Relaxed surfaces of NaN10Hf2Sc7 (R3m)

Miller indices refer to the conventional cell with roughly a = 3.1 Å, c = 78.8 Å. A slab's termination, or an adsorbate's site, needn't be the most stable one. Unless it was free, the lattice is the bulk crystal's, which may come from another functional.

A (0001) slab (4 Hf, 20 N, 2 Na and 14 Sc atoms), relaxed in LDA with the first 28 atoms held:
40
Lattice="3.1482 0 0 0 5.4528 0 0 0 41.2331" pbc="T T F"
N 0 0 11.684
N 1.574 2.726 11.684
Sc 1.574 0.909 13.041
Sc 0 3.635 13.041
N 0 1.818 14.298
N 1.574 4.544 14.298
Sc 0 0 15.588
Sc 1.574 2.726 15.588
N 1.574 0.909 16.853
N 0 3.635 16.853
Sc 0 1.818 18.137
Sc 1.574 4.544 18.137
N 0 0 19.404
N 1.574 2.726 19.404
Sc 1.574 0.909 20.686
Sc 0 3.635 20.686
N 0 1.818 21.954
N 1.574 4.544 21.954
Sc 0 0 23.234
Sc 1.574 2.726 23.234
N 1.574 0.909 24.505
N 0 3.635 24.505
Sc 0 1.818 25.784
Sc 1.574 4.544 25.784
N 0 0 27.055
N 1.574 2.726 27.055
Sc 1.574 0.909 28.335
Sc 0 3.635 28.335
Na 0 0.032 7.772
N 1.574 4.563 9.205
N 0 1.791 9.26
Hf 1.574 0.917 10.237
Hf 0 3.612 10.164
N 0 1.812 29.58
N 1.574 4.551 29.608
Hf 1.574 2.736 30.97
Hf 0 5.431 31.048
N 1.574 0.932 32.02
N 0 3.608 31.961
Na 0 1.854 33.448

A (0001) slab (2 Hf, 10 N, 1 Na and 7 Sc atoms), relaxed in LDA with the first 12 atoms held:
20
Lattice="3.1482 0 0 -1.5741 2.7264 0 0 0 39.5081" pbc="T T F"
N 0 0 12.574
Sc 1.574 0.909 13.863
N 0 1.818 15.128
Sc 0 0 16.412
N 1.574 0.909 17.679
Sc 0 1.818 18.961
N 0 0 20.23
Sc 1.574 0.909 21.51
N 0 1.818 22.78
Sc 0 0 24.059
N 1.574 0.909 25.33
Sc 0 1.818 26.61
N 0 0 7.587
Hf 0 1.818 8.413
N 1.574 0.909 10.003
Sc 0 1.818 11.293
N 0 0 27.924
Hf 1.574 0.909 29.278
N 0 1.818 30.332
Na 0 0 31.897
